Relaxed structures from a DFT study of Rh(CH3NC(CH3)NCH2)(CO)2 adsorbed on Rh(111) precovered with 23.5 B per nm²

They can include metastable forms and reference structures, such as a clean host or a free molecule. Learned potentials proposed many of the starting structures, and made any amorphous part.

A slab (B37C6H8N2O2Rh101), relaxed in rev-vdW-DF2 with the first 50 atoms held:
156
Lattice="13.4753 0 0 -6.7377 11.67 0 0 0 27.5" pbc="T T F"
Rh 0 1.556 6
Rh 2.695 1.556 6
Rh 5.39 1.556 6
Rh 8.085 1.556 6
Rh 10.78 1.556 6
Rh -1.347 3.89 6
Rh 1.348 3.89 6
Rh 4.043 3.89 6
Rh 6.738 3.89 6
Rh 9.433 3.89 6
Rh -2.695 6.224 6
Rh 0 6.224 6
Rh 2.695 6.224 6
Rh 5.39 6.224 6
Rh 8.085 6.224 6
Rh -4.043 8.558 6
Rh -1.347 8.558 6
Rh 1.348 8.558 6
Rh 4.043 8.558 6
Rh 6.738 8.558 6
Rh -5.39 10.892 6
Rh -2.695 10.892 6
Rh 0 10.892 6
Rh 2.695 10.892 6
Rh 5.39 10.892 6
Rh 1.348 0.778 8.2
Rh 4.043 0.778 8.2
Rh 6.738 0.778 8.2
Rh 9.433 0.778 8.2
Rh 12.128 0.778 8.2
Rh 0 3.112 8.2
Rh 2.695 3.112 8.2
Rh 5.39 3.112 8.2
Rh 8.085 3.112 8.2
Rh 10.78 3.112 8.2
Rh -1.347 5.446 8.2
Rh 1.348 5.446 8.2
Rh 4.043 5.446 8.2
Rh 6.738 5.446 8.2
Rh 9.433 5.446 8.2
Rh -2.695 7.78 8.2
Rh 0 7.78 8.2
Rh 2.695 7.78 8.2
Rh 5.39 7.78 8.2
Rh 8.085 7.78 8.2
Rh -4.043 10.114 8.2
Rh -1.347 10.114 8.2
Rh 1.348 10.114 8.2
Rh 4.043 10.114 8.2
Rh 6.738 10.114 8.2
Rh 2.674 4.678 10.349
Rh 10.762 4.675 10.339
Rh -1.35 7.01 10.338
Rh -0.005 9.321 10.338
Rh 6.73 11.654 10.346
Rh 2.7 0.006 10.373
Rh 5.392 0.011 10.366
Rh 10.778 0.001 10.389
Rh 1.342 2.337 10.385
Rh 4.032 2.331 10.356
Rh 6.742 2.346 10.408
Rh 9.412 2.334 10.393
Rh 12.115 2.337 10.352
Rh -0.008 4.667 10.381
Rh 5.386 4.669 10.363
Rh 8.069 4.659 10.376
Rh 1.345 6.998 10.365
Rh 4.055 6.996 10.383
Rh 6.73 6.994 10.387
Rh 9.423 7.01 10.359
Rh -5.389 9.335 10.355
Rh -2.683 9.344 10.359
Rh 2.695 9.335 10.374
Rh 5.407 9.325 10.381
Rh 1.348 11.663 10.387
Rh -0.044 1.536 12.547
Rh 4.001 3.888 12.511
Rh 5.407 1.606 12.644
Rh 10.749 1.579 12.633
Rh 9.411 3.842 12.64
Rh -0.008 6.224 12.577
Rh 2.706 6.241 12.64
Rh -2.704 6.26 12.562
Rh 8.104 6.265 12.633
Rh -1.327 8.52 12.574
Rh 1.385 8.506 12.606
Rh 4.007 8.534 12.579
Rh -3.938 8.61 12.622
Rh 0 10.848 12.608
Rh -5.404 10.923 12.567
Rh 8.062 1.546 12.668
Rh -1.406 3.916 12.658
Rh -2.599 10.911 12.671
Rh 5.403 10.89 12.676
Rh 5.345 6.298 12.778
Rh 2.711 10.927 12.817
Rh 2.667 1.506 12.866
Rh 1.299 3.866 12.872
Rh 6.759 3.851 12.86
Rh 6.763 8.592 12.855
B -0.288 3.049 14.015
B 10.565 4.762 13.982
B 5.247 4.627 14.078
B 8.419 4.778 14.134
B 8.297 7.735 14.115
B -5.146 9.492 14.076
B 2.732 4.76 14.195
B 6.757 5.552 14.221
B 1.342 5.793 14.224
B 0.144 9.23 14.172
B 4.997 9.317 14.248
B 6.862 0.389 14.333
B 1.215 0.611 14.328
B -1.45 5.446 14.291
B 5.22 0.461 14.414
B 11.785 0.699 14.357
B 4.109 1.942 14.373
B 3.22 9.448 14.377
B 1.203 10.563 14.378
B 4.263 10.83 14.439
B 3.569 0.127 14.502
B 8.495 0.543 14.546
B 10.096 0.691 14.472
B 5.654 7.826 14.497
B -3.368 9.88 14.508
B 2.537 2.98 14.585
B -0.283 1.455 14.745
B 5.638 2.942 14.681
B 4.018 3.675 14.725
B -1.003 8.04 14.705
B 1.081 2.336 14.767
B -0.189 6.344 14.811
B -4.66 10.955 14.764
B 0.662 7.744 14.944
B 1.735 8.961 14.895
B -2.579 8.492 15.068
C 8.915 7.097 15.388
B 5.904 6.493 15.458
O -3.388 7.489 15.791
H 7.393 2.399 16.074
C 6.365 2.78 16.142
Rh 7.923 5.519 16.051
N 6.402 4.137 16.689
N 5.186 6.074 16.678
H 5.798 2.077 16.778
H 3.144 6.66 16.809
H 4.344 7.963 16.974
C 5.299 4.749 17.053
C 9.377 4.906 17.136
C 4.127 6.921 17.237
H 3.202 4.292 17.362
O 10.289 4.505 17.708
C 4.185 4.106 17.819
H 4.342 3.026 17.912
H 4.085 6.828 18.331
H 4.159 4.532 18.837

A slab (B37C6H8N2O2Rh101), relaxed in rev-vdW-DF2 with the first 50 atoms held:
156
Lattice="13.4753 0 0 -6.7377 11.67 0 0 0 27.5" pbc="T T F"
Rh 0 1.556 6
Rh 2.695 1.556 6
Rh 5.39 1.556 6
Rh 8.085 1.556 6
Rh 10.78 1.556 6
Rh -1.347 3.89 6
Rh 1.348 3.89 6
Rh 4.043 3.89 6
Rh 6.738 3.89 6
Rh 9.433 3.89 6
Rh -2.695 6.224 6
Rh 0 6.224 6
Rh 2.695 6.224 6
Rh 5.39 6.224 6
Rh 8.085 6.224 6
Rh -4.043 8.558 6
Rh -1.347 8.558 6
Rh 1.348 8.558 6
Rh 4.043 8.558 6
Rh 6.738 8.558 6
Rh -5.39 10.892 6
Rh -2.695 10.892 6
Rh 0 10.892 6
Rh 2.695 10.892 6
Rh 5.39 10.892 6
Rh 1.348 0.778 8.2
Rh 4.043 0.778 8.2
Rh 6.738 0.778 8.2
Rh 9.433 0.778 8.2
Rh 12.128 0.778 8.2
Rh 0 3.112 8.2
Rh 2.695 3.112 8.2
Rh 5.39 3.112 8.2
Rh 8.085 3.112 8.2
Rh 10.78 3.112 8.2
Rh -1.347 5.446 8.2
Rh 1.348 5.446 8.2
Rh 4.043 5.446 8.2
Rh 6.738 5.446 8.2
Rh 9.433 5.446 8.2
Rh -2.695 7.78 8.2
Rh 0 7.78 8.2
Rh 2.695 7.78 8.2
Rh 5.39 7.78 8.2
Rh 8.085 7.78 8.2
Rh -4.043 10.114 8.2
Rh -1.347 10.114 8.2
Rh 1.348 10.114 8.2
Rh 4.043 10.114 8.2
Rh 6.738 10.114 8.2
Rh 5.392 0.01 10.348
Rh 10.765 4.643 10.332
Rh -1.328 7.008 10.311
Rh 6.732 6.992 10.343
Rh 0.007 9.341 10.337
Rh -2.699 9.361 10.335
Rh 2.686 0.011 10.4
Rh 8.088 0.005 10.392
Rh 10.784 0.007 10.401
Rh 1.342 2.329 10.395
Rh 4.03 2.335 10.371
Rh 9.427 2.343 10.391
Rh 6.747 2.35 10.369
Rh 12.113 2.352 10.366
Rh -0.008 4.666 10.424
Rh 2.68 4.66 10.367
Rh 5.377 4.667 10.386
Rh 8.075 4.653 10.382
Rh -4.033 7.005 10.35
Rh 1.347 7.009 10.378
Rh 4.052 6.997 10.384
Rh -5.392 9.347 10.383
Rh 2.688 9.342 10.377
Rh 5.393 9.339 10.365
Rh 6.735 11.654 10.367
Rh 5.417 1.553 12.543
Rh -2.652 6.24 12.481
Rh -1.331 8.598 12.534
Rh -0.029 1.496 12.556
Rh 8.079 1.615 12.627
Rh 10.762 1.604 12.642
Rh 4.014 3.88 12.555
Rh 2.713 6.244 12.61
Rh 8.143 6.234 12.564
Rh 0.038 6.26 12.613
Rh -3.919 8.511 12.613
Rh 3.989 8.54 12.596
Rh 6.668 8.516 12.593
Rh -2.703 10.844 12.606
Rh -0.039 10.905 12.64
Rh 9.403 3.888 12.667
Rh 5.341 6.21 12.718
Rh 1.402 8.557 12.657
Rh 5.401 10.859 12.723
Rh -1.428 3.919 12.759
Rh 6.733 3.924 12.792
Rh -5.405 10.698 12.831
Rh 2.686 10.978 12.82
Rh 1.293 3.846 12.893
Rh 2.675 1.498 13.03
B -0.263 3.014 14.05
B 8.135 8.725 14.04
B 4.291 0.534 14.118
B 1.126 0.606 14.115
B 10.608 4.89 14.101
B -2.647 7.509 14.149
B 0.056 9.268 14.133
B 2.784 4.792 14.162
B 1.352 5.669 14.187
B 7.201 7.223 14.191
B 6.941 0.642 14.281
B 3.059 9.5 14.316
B -4.005 11.243 14.328
B 11.845 0.706 14.356
B 5.602 3.099 14.435
B 8.918 5.064 14.43
B 7.32 5.429 14.433
B -0.902 7.712 14.363
B 5.484 7.838 14.426
B 4.823 9.306 14.379
B 1.075 10.721 14.415
B 8.586 0.646 14.491
B 10.177 0.722 14.51
B 4.136 2.225 14.498
B 5.587 4.791 14.541
B 4.232 10.844 14.456
B -1.61 6.075 14.594
B -0.216 1.439 14.806
B 5.591 1.437 14.797
B 1.182 2.315 14.786
B 2.61 3.086 14.772
B 4.087 3.924 14.777
B 0.015 6.334 14.891
B 5.965 6.349 14.911
B 0.627 7.882 15.045
B -3.959 8.336 14.979
B 1.589 9.156 14.984
C -4.022 10.707 15.876
Rh -3.372 6.239 15.977
N -3.458 9.348 15.954
H -5.066 10.648 16.233
H -3.494 11.388 16.555
H -1.489 10.934 16.689
C -2.464 9.025 16.841
C 10.623 4.651 16.944
C 8.505 6.731 16.965
N -2.265 7.755 17.111
C -1.632 10.134 17.43
O 10.934 3.682 17.471
H -0.481 6.709 17.501
O 7.635 7.024 17.653
H -0.64 9.773 17.715
C -1.257 7.278 18.041
H -2.11 10.572 18.32
H -0.771 8.078 18.612
H -1.736 6.593 18.758

A slab (B37C6H8N2O2Rh101), relaxed in rev-vdW-DF2 with the first 50 atoms held:
156
Lattice="13.4753 0 0 -6.7377 11.67 0 0 0 27.5" pbc="T T F"
Rh 0 1.556 6
Rh 2.695 1.556 6
Rh 5.39 1.556 6
Rh 8.085 1.556 6
Rh 10.78 1.556 6
Rh -1.347 3.89 6
Rh 1.348 3.89 6
Rh 4.043 3.89 6
Rh 6.738 3.89 6
Rh 9.433 3.89 6
Rh -2.695 6.224 6
Rh 0 6.224 6
Rh 2.695 6.224 6
Rh 5.39 6.224 6
Rh 8.085 6.224 6
Rh -4.043 8.558 6
Rh -1.347 8.558 6
Rh 1.348 8.558 6
Rh 4.043 8.558 6
Rh 6.738 8.558 6
Rh -5.39 10.892 6
Rh -2.695 10.892 6
Rh 0 10.892 6
Rh 2.695 10.892 6
Rh 5.39 10.892 6
Rh 1.348 0.778 8.2
Rh 4.043 0.778 8.2
Rh 6.738 0.778 8.2
Rh 9.433 0.778 8.2
Rh 12.128 0.778 8.2
Rh 0 3.112 8.2
Rh 2.695 3.112 8.2
Rh 5.39 3.112 8.2
Rh 8.085 3.112 8.2
Rh 10.78 3.112 8.2
Rh -1.347 5.446 8.2
Rh 1.348 5.446 8.2
Rh 4.043 5.446 8.2
Rh 6.738 5.446 8.2
Rh 9.433 5.446 8.2
Rh -2.695 7.78 8.2
Rh 0 7.78 8.2
Rh 2.695 7.78 8.2
Rh 5.39 7.78 8.2
Rh 8.085 7.78 8.2
Rh -4.043 10.114 8.2
Rh -1.347 10.114 8.2
Rh 1.348 10.114 8.2
Rh 4.043 10.114 8.2
Rh 6.738 10.114 8.2
Rh 6.761 2.332 10.304
Rh -1.359 7.015 10.35
Rh -5.386 9.335 10.331
Rh 0.001 9.347 10.348
Rh 5.386 9.341 10.346
Rh 0.001 0.002 10.371
Rh 2.689 0.009 10.45
Rh 10.784 0.011 10.385
Rh 1.352 2.345 10.385
Rh 4.03 2.34 10.366
Rh 9.443 2.344 10.369
Rh -1.334 2.363 10.396
Rh -2.683 4.686 10.378
Rh 0.003 4.679 10.416
Rh 2.694 4.663 10.357
Rh 5.375 4.68 10.358
Rh 8.102 4.667 10.352
Rh 1.335 7.023 10.359
Rh 4.054 7.009 10.365
Rh 6.733 6.993 10.375
Rh 9.408 6.972 10.377
Rh 2.683 9.347 10.383
Rh -2.708 9.355 10.359
Rh -1.355 11.647 10.359
Rh 1.346 11.664 10.389
Rh 5.406 1.513 12.44
Rh -0.005 1.534 12.538
Rh 6.747 3.762 12.506
Rh 2.716 6.252 12.525
Rh -4.086 8.491 12.506
Rh -1.374 8.549 12.546
Rh 8.098 1.558 12.591
Rh 10.791 1.607 12.624
Rh 4.056 3.886 12.637
Rh 9.505 3.864 12.628
Rh -0.037 6.229 12.598
Rh 6.722 8.528 12.585
Rh 3.987 8.551 12.597
Rh -2.781 6.219 12.73
Rh 5.324 6.223 12.744
Rh 1.371 8.542 12.682
Rh -5.449 10.834 12.667
Rh -0.085 10.876 12.72
Rh 5.412 10.873 12.669
Rh 1.303 3.864 12.821
Rh 2.69 10.966 12.817
Rh -1.371 3.894 12.906
Rh 8.022 6.179 12.913
Rh 2.708 1.51 13.01
Rh -2.76 10.812 12.98
B 8.15 4.201 14.035
B 4.407 0.757 14.111
B 2.71 4.834 14.111
B 6.564 5.021 14.1
B 1.393 5.848 14.052
B -2.542 7.879 14.24
B 5.527 7.909 14.24
B 8.231 9.036 14.193
B 0.099 9.302 14.207
B 6.981 0.739 14.276
B 11.934 0.71 14.283
B -0.098 3.088 14.344
B 4.86 9.364 14.331
B 3.112 9.53 14.343
B 4.212 2.433 14.447
B 5.597 3.529 14.399
B 10.591 4.79 14.389
B -1.603 6.273 14.381
B -3.481 9.237 14.43
B 4.268 10.879 14.437
B 1.47 0.375 14.498
B 8.649 0.652 14.474
B 10.247 0.744 14.492
B 7.336 7.652 14.456
B -0.871 7.865 14.542
B -4.416 10.628 14.55
B 1.076 10.776 14.455
B -0.055 1.288 14.714
B 5.739 1.772 14.666
B 1.334 2.126 14.703
B 2.61 3.13 14.692
B 0.048 6.395 14.876
B 6.127 6.503 14.896
B 3.953 4.091 14.968
B 1.659 9.205 15.026
B 0.692 7.935 15.139
B 5.258 5.121 15.157
C 8.515 4.024 15.569
N 9.72 4.836 15.631
Rh -0.913 4.585 15.743
H 8.76 2.962 15.776
H 7.768 4.336 16.312
C -1.717 3.049 16.594
C 9.986 5.675 16.681
C 0.668 4.671 16.829
N -2.231 5.902 16.942
H 7.898 6.16 17.019
O 11.252 2.272 17.27
C 8.887 6.351 17.444
H 9.056 7.439 17.409
O 1.578 4.768 17.522
H -2.091 7.949 17.472
C -1.822 6.95 17.861
H -0.734 6.918 17.985
H 8.894 6.048 18.503
H -2.289 6.825 18.852

A slab (B37C6H8N2O2Rh101), relaxed in rev-vdW-DF2 with the first 50 atoms held:
156
Lattice="13.4753 0 0 -6.7377 11.67 0 0 0 27.5" pbc="T T F"
Rh 0 1.556 6
Rh 2.695 1.556 6
Rh 5.39 1.556 6
Rh 8.085 1.556 6
Rh 10.78 1.556 6
Rh -1.347 3.89 6
Rh 1.348 3.89 6
Rh 4.043 3.89 6
Rh 6.738 3.89 6
Rh 9.433 3.89 6
Rh -2.695 6.224 6
Rh 0 6.224 6
Rh 2.695 6.224 6
Rh 5.39 6.224 6
Rh 8.085 6.224 6
Rh -4.043 8.558 6
Rh -1.347 8.558 6
Rh 1.348 8.558 6
Rh 4.043 8.558 6
Rh 6.738 8.558 6
Rh -5.39 10.892 6
Rh -2.695 10.892 6
Rh 0 10.892 6
Rh 2.695 10.892 6
Rh 5.39 10.892 6
Rh 1.348 0.778 8.2
Rh 4.043 0.778 8.2
Rh 6.738 0.778 8.2
Rh 9.433 0.778 8.2
Rh 12.128 0.778 8.2
Rh 0 3.112 8.2
Rh 2.695 3.112 8.2
Rh 5.39 3.112 8.2
Rh 8.085 3.112 8.2
Rh 10.78 3.112 8.2
Rh -1.347 5.446 8.2
Rh 1.348 5.446 8.2
Rh 4.043 5.446 8.2
Rh 6.738 5.446 8.2
Rh 9.433 5.446 8.2
Rh -2.695 7.78 8.2
Rh 0 7.78 8.2
Rh 2.695 7.78 8.2
Rh 5.39 7.78 8.2
Rh 8.085 7.78 8.2
Rh -4.043 10.114 8.2
Rh -1.347 10.114 8.2
Rh 1.348 10.114 8.2
Rh 4.043 10.114 8.2
Rh 6.738 10.114 8.2
Rh -0.003 9.339 10.342
Rh 6.733 11.648 10.348
Rh 2.694 0.006 10.379
Rh 10.779 0.004 10.39
Rh -1.351 2.344 10.359
Rh 1.35 2.337 10.374
Rh 4.039 2.343 10.353
Rh 6.737 2.341 10.376
Rh 9.425 2.329 10.36
Rh -0.002 4.664 10.393
Rh 2.683 4.665 10.363
Rh 5.384 4.661 10.356
Rh 8.077 4.665 10.384
Rh 10.77 4.679 10.351
Rh -4.047 7.018 10.393
Rh -1.361 7.005 10.364
Rh 1.341 7.008 10.354
Rh 4.047 7.008 10.351
Rh 6.739 7.004 10.365
Rh -2.692 9.332 10.37
Rh 2.691 9.342 10.375
Rh 5.396 9.332 10.361
Rh 8.074 9.332 10.386
Rh -1.347 11.662 10.361
Rh 1.35 11.665 10.396
Rh -0.009 1.539 12.522
Rh 5.409 1.532 12.521
Rh 8.087 1.581 12.636
Rh 10.768 1.589 12.632
Rh 4.037 3.913 12.552
Rh 9.428 3.852 12.559
Rh -0.009 6.214 12.566
Rh 2.722 6.25 12.578
Rh 5.365 6.229 12.576
Rh 8.098 6.249 12.613
Rh -1.316 8.526 12.608
Rh 1.376 8.523 12.607
Rh 4 8.531 12.596
Rh -0.03 10.881 12.649
Rh -1.424 3.923 12.75
Rh -5.429 10.883 12.658
Rh -2.663 10.88 12.666
Rh 5.425 10.891 12.65
Rh 2.692 1.588 12.805
Rh 6.777 3.904 12.784
Rh -2.743 6.322 12.756
Rh 6.777 8.539 12.755
Rh -4.062 8.605 12.764
Rh 2.71 10.932 12.839
Rh 1.312 3.886 12.872
B -0.22 3.004 14.015
B 10.555 4.754 14.161
B 2.713 4.866 14.211
B 1.413 5.952 14.232
B 5.487 7.746 14.242
B -2.6 8.011 14.201
B 0.182 9.298 14.191
B 5.072 9.338 14.196
B 4.022 0.547 14.317
B 1.385 0.635 14.257
B 6.926 0.639 14.28
B 11.889 0.708 14.326
B 8.899 4.904 14.31
B -1.354 5.445 14.253
B 4.08 2.247 14.416
B 5.579 3.033 14.368
B 5.575 4.703 14.438
B 3.303 9.495 14.421
B -4.994 9.72 14.441
B 1.124 10.709 14.416
B 4.342 10.845 14.449
B -4.051 11.187 14.419
B 8.597 0.615 14.506
B 10.201 0.7 14.494
B 7.335 5.376 14.463
B 7.285 7.194 14.489
B -3.206 9.691 14.453
B -0.132 1.399 14.719
B 5.492 1.367 14.746
B 1.203 2.354 14.747
B 2.599 3.156 14.725
B 4.068 3.945 14.745
B 5.904 6.246 14.737
B -0.127 6.397 14.794
B 0.817 7.752 14.795
B -0.879 8.044 14.78
B 1.789 9.075 14.873
N 7.95 9.236 15.703
C 7.927 7.783 15.808
H 8.958 7.382 15.945
Rh -2.318 8.732 16.194
H 7.34 7.484 16.695
H 6.719 11.252 16.656
C -5.132 9.897 16.892
C -1.115 10.077 16.921
C -2.063 7.19 17.344
O -0.245 10.722 17.317
N -3.996 9.595 17.418
C -6.133 10.853 17.466
H 1.072 0.01 18.016
O -1.922 6.231 17.966
H 6.669 10.313 18.155
H -3.235 11.158 18.623
C -3.648 10.141 18.728
H -2.876 9.509 19.183
H -4.517 10.181 19.4

A slab (B37Rh100), relaxed in rev-vdW-DF2 with the first 50 atoms held:
137
Lattice="13.4753 0 0 -6.7377 11.67 0 0 0 27.5" pbc="T T F"
Rh 0 1.556 6
Rh 2.695 1.556 6
Rh 5.39 1.556 6
Rh 8.085 1.556 6
Rh 10.78 1.556 6
Rh -1.347 3.89 6
Rh 1.348 3.89 6
Rh 4.043 3.89 6
Rh 6.738 3.89 6
Rh 9.433 3.89 6
Rh -2.695 6.224 6
Rh 0 6.224 6
Rh 2.695 6.224 6
Rh 5.39 6.224 6
Rh 8.085 6.224 6
Rh -4.043 8.558 6
Rh -1.347 8.558 6
Rh 1.348 8.558 6
Rh 4.043 8.558 6
Rh 6.738 8.558 6
Rh -5.39 10.892 6
Rh -2.695 10.892 6
Rh 0 10.892 6
Rh 2.695 10.892 6
Rh 5.39 10.892 6
Rh 1.348 0.778 8.2
Rh 4.043 0.778 8.2
Rh 6.738 0.778 8.2
Rh 9.433 0.778 8.2
Rh 12.128 0.778 8.2
Rh 0 3.112 8.2
Rh 2.695 3.112 8.2
Rh 5.39 3.112 8.2
Rh 8.085 3.112 8.2
Rh 10.78 3.112 8.2
Rh -1.347 5.446 8.2
Rh 1.348 5.446 8.2
Rh 4.043 5.446 8.2
Rh 6.738 5.446 8.2
Rh 9.433 5.446 8.2
Rh -2.695 7.78 8.2
Rh 0 7.78 8.2
Rh 2.695 7.78 8.2
Rh 5.39 7.78 8.2
Rh 8.085 7.78 8.2
Rh -4.043 10.114 8.2
Rh -1.347 10.114 8.2
Rh 1.348 10.114 8.2
Rh 4.043 10.114 8.2
Rh 6.738 10.114 8.2
Rh 10.772 4.662 10.334
Rh -4.039 7 10.338
Rh -1.347 7.005 10.346
Rh -0.005 9.336 10.35
Rh -2.679 9.359 10.324
Rh 2.691 0.009 10.392
Rh 5.392 0.012 10.355
Rh -1.347 2.339 10.366
Rh 1.346 2.333 10.39
Rh 4.035 2.344 10.366
Rh 6.737 2.348 10.382
Rh 9.425 2.325 10.36
Rh 0.001 4.668 10.398
Rh 2.685 4.668 10.367
Rh 5.387 4.674 10.385
Rh 8.075 4.661 10.393
Rh 1.345 7.01 10.37
Rh 4.053 7.002 10.38
Rh 6.737 6.985 10.364
Rh 2.679 9.337 10.385
Rh 5.389 9.338 10.362
Rh 8.072 9.346 10.351
Rh 6.731 11.647 10.367
Rh 1.346 11.668 10.394
Rh 4.04 11.668 10.398
Rh 5.412 1.553 12.549
Rh 4.029 3.909 12.539
Rh -3.961 8.554 12.471
Rh -0.005 1.492 12.556
Rh 8.078 1.578 12.632
Rh 10.768 1.564 12.636
Rh 9.417 3.83 12.551
Rh 0 6.233 12.591
Rh -2.679 6.25 12.639
Rh 2.709 6.261 12.609
Rh 3.968 8.532 12.59
Rh 6.652 8.472 12.592
Rh -1.345 8.558 12.582
Rh -2.681 10.868 12.599
Rh -0.054 10.895 12.648
Rh -1.416 3.887 12.723
Rh 8.162 6.24 12.697
Rh 1.351 8.539 12.669
Rh 5.392 10.853 12.707
Rh 6.767 3.935 12.816
Rh 5.331 6.213 12.787
Rh -5.427 10.765 12.775
Rh 2.676 10.937 12.839
Rh 2.691 1.56 12.868
Rh 1.31 3.876 12.887
B 8.118 8.987 13.885
B -0.227 3.002 14.024
B 10.581 4.663 14.132
B -4.014 11.424 14.149
B 2.746 4.861 14.2
B 1.356 5.824 14.202
B 0.02 9.291 14.199
B 4.17 0.535 14.325
B 1.262 0.615 14.261
B 6.916 0.651 14.279
B 11.858 0.684 14.35
B -1.382 5.423 14.263
B -2.674 7.674 14.323
B 4.122 2.285 14.439
B 5.602 3.122 14.428
B 8.946 4.769 14.39
B 7.479 7.358 14.403
B -4.306 7.68 14.362
B 5.631 7.851 14.43
B 4.853 9.272 14.354
B 3.087 9.455 14.352
B 1.055 10.698 14.433
B 8.574 0.605 14.507
B 10.174 0.691 14.507
B 5.653 4.83 14.514
B 4.245 10.815 14.457
B 7.446 5.359 14.584
B -1.073 7.929 14.635
B 2.616 3.145 14.726
B 4.101 3.995 14.737
B -0.18 1.421 14.768
B 5.543 1.444 14.791
B 1.196 2.352 14.774
B -0.135 6.338 14.831
B 6.161 6.384 14.905
B 0.56 7.839 15.024
B 1.596 9.087 14.956
